Relaxed surfaces of Tc3Zr4BiSr (P4/nmm)

Miller indices refer to the conventional cell with roughly a = 4.6 Å, c = 18.7 Å. A slab's termination, or an adsorbate's site, needn't be the most stable one. Unless it was free, the lattice is the bulk crystal's, which may come from another functional.

A (001) slab (2 Bi, 2 Sr, 6 Tc and 8 Zr atoms), relaxed in r2SCAN:
18
Lattice="4.6535 0 0 0 4.6535 0 0 0 31.3271" pbc="T T F"
Sr 3.49 3.49 7.759
Bi 1.163 1.163 8.493
Zr 3.49 1.163 10.842
Zr 1.163 3.49 10.842
Tc 3.49 3.49 12.298
Tc 1.163 1.163 12.352
Zr 3.49 1.163 14.041
Zr 1.163 3.49 14.041
Tc 1.163 1.163 15.662
Tc 3.49 3.49 15.665
Zr 3.49 1.163 17.286
Zr 1.163 3.49 17.286
Tc 1.163 1.163 19.029
Tc 3.49 3.49 18.975
Zr 3.49 1.163 20.485
Zr 1.163 3.49 20.485
Bi 3.49 3.49 22.834
Sr 1.163 1.163 23.568

A (001) slab with Bi2Tc6Zr8 beyond the crystal's formula (8 Bi, 6 Sr, 24 Tc and 32 Zr atoms), relaxed in r2SCAN:
70
Lattice="4.6535 0 0 0 9.3069 0 0 0 50.09" pbc="T T F"
Sr 3.49 1.163 7.915
Bi 1.163 3.497 8.777
Bi 1.163 8.136 8.777
Zr 1.163 5.817 10.826
Zr 1.163 1.163 10.895
Zr 3.49 3.519 10.858
Zr 3.49 8.115 10.858
Tc 3.49 1.163 12.323
Tc 3.49 5.817 12.325
Tc 1.163 3.497 12.355
Tc 1.163 8.136 12.355
Zr 1.163 5.817 14.048
Zr 1.163 1.163 14.06
Zr 3.49 3.489 14.054
Zr 3.49 8.144 14.054
Tc 3.49 1.163 15.672
Tc 1.163 3.491 15.657
Tc 3.49 5.817 15.669
Tc 1.163 8.142 15.657
Zr 1.163 1.163 17.294
Zr 3.49 3.49 17.292
Zr 1.163 5.817 17.29
Zr 3.49 8.144 17.292
Tc 3.49 1.163 18.982
Tc 1.163 3.491 19.032
Tc 3.49 5.817 18.978
Tc 1.163 8.142 19.032
Zr 1.163 1.164 20.492
Zr 3.49 3.496 20.493
Zr 1.163 5.817 20.493
Zr 3.49 8.138 20.493
Bi 3.49 1.164 22.84
Bi 3.49 5.816 22.85
Sr 1.163 3.49 23.628
Sr 1.163 8.144 23.627
Sr 3.49 1.164 26.462
Sr 3.49 5.817 26.463
Bi 1.163 8.144 27.24
Bi 1.163 3.489 27.25
Zr 1.163 1.158 29.597
Zr 3.49 3.49 29.598
Zr 1.163 5.822 29.597
Zr 3.49 8.144 29.597
Tc 3.49 1.162 31.058
Tc 1.163 3.49 31.108
Tc 3.49 5.818 31.058
Tc 1.163 8.144 31.112
Zr 1.163 1.164 32.798
Zr 3.49 3.49 32.796
Zr 1.163 5.817 32.798
Zr 3.49 8.144 32.8
Tc 3.49 1.162 34.433
Tc 1.163 3.49 34.418
Tc 3.49 5.818 34.433
Tc 1.163 8.144 34.421
Zr 1.163 1.164 36.036
Zr 3.49 3.49 36.03
Zr 1.163 5.816 36.036
Zr 3.49 8.144 36.042
Tc 3.49 1.156 37.735
Tc 3.49 5.824 37.735
Tc 1.163 3.49 37.767
Tc 1.163 8.144 37.765
Zr 1.163 1.135 39.232
Zr 3.49 3.49 39.195
Zr 1.163 5.846 39.232
Zr 3.49 8.144 39.264
Bi 3.49 1.157 41.313
Bi 3.49 5.824 41.313
Sr 1.163 3.49 42.175

A (001) slab with Bi4Tc6Zr8 beyond the crystal's formula (6 Bi, 2 Sr, 12 Tc and 16 Zr atoms), relaxed in r2SCAN:
36
Lattice="6.581 0 0 0 6.581 0 0 0 31.3271" pbc="T T F"
Sr 4.936 0 7.71
Bi 1.645 3.29 8.515
Bi 1.645 0 8.551
Bi 4.936 3.29 8.559
Zr 3.299 1.635 10.85
Zr 6.573 1.635 10.85
Zr 3.299 4.946 10.85
Zr 6.573 4.946 10.85
Tc 4.936 0 12.338
Tc 1.645 3.29 12.327
Tc 1.645 0 12.358
Tc 4.936 3.29 12.355
Zr 3.292 1.644 14.043
Zr 6.58 1.644 14.043
Zr 3.292 4.937 14.043
Zr 6.58 4.937 14.043
Tc 1.645 0 15.666
Tc 4.936 0 15.667
Tc 1.645 3.29 15.661
Tc 4.936 3.29 15.66
Zr 3.292 1.647 17.285
Zr 6.58 1.647 17.285
Zr 3.292 4.934 17.285
Zr 6.58 4.934 17.285
Tc 1.645 0 19
Tc 4.936 0 18.972
Tc 1.645 3.29 18.969
Tc 4.936 3.29 18.989
Zr 3.299 1.656 20.477
Zr 6.573 1.656 20.477
Zr 3.299 4.925 20.477
Zr 6.573 4.925 20.477
Bi 1.645 0 22.812
Bi 4.936 0 22.768
Bi 1.645 3.29 22.776
Sr 4.936 3.29 23.617

A (001) slab with Bi2Sr2 beyond the crystal's formula (4 Bi, 4 Sr, 6 Tc and 8 Zr atoms), relaxed in r2SCAN:
22
Lattice="4.6535 0 0 0 4.6535 0 0 0 38.567" pbc="T T F"
Sr 1.163 1.163 7.834
Bi 3.49 3.49 7.898
Sr 3.49 3.49 11.163
Bi 1.163 1.163 12.264
Zr 3.49 1.163 14.469
Zr 1.163 3.49 14.469
Tc 3.49 3.49 15.934
Tc 1.163 1.163 15.977
Zr 3.49 1.163 17.665
Zr 1.163 3.49 17.665
Tc 1.163 1.163 19.275
Tc 3.49 3.49 19.292
Zr 3.49 1.163 20.902
Zr 1.163 3.49 20.902
Tc 1.163 1.163 22.633
Tc 3.49 3.49 22.59
Zr 3.49 1.163 24.098
Zr 1.163 3.49 24.098
Bi 3.49 3.49 26.303
Sr 1.163 1.163 27.404
Bi 1.163 1.163 30.669
Sr 3.49 3.49 30.733
